Relaxed surfaces of Zr3C2Tl2 (R-3m)

Miller indices refer to the conventional cell with roughly a = 3.4 Å, c = 39.7 Å. A slab's termination, or an adsorbate's site, needn't be the most stable one. Unless it was free, the lattice is the bulk crystal's, which may come from another functional.

A (0001) slab (2 C, 2 Tl and 3 Zr atoms), relaxed in r2SCAN:
7
Lattice="3.4042 0 0 -1.7021 2.9481 0 0 0 25.0237" pbc="T T F"
Tl 0 0 7.41
Zr 1.702 0.983 9.969
C 0 1.965 11.105
Zr 0 0 12.512
C 1.702 0.983 13.919
Zr 0 1.965 15.055
Tl 0 0 17.614
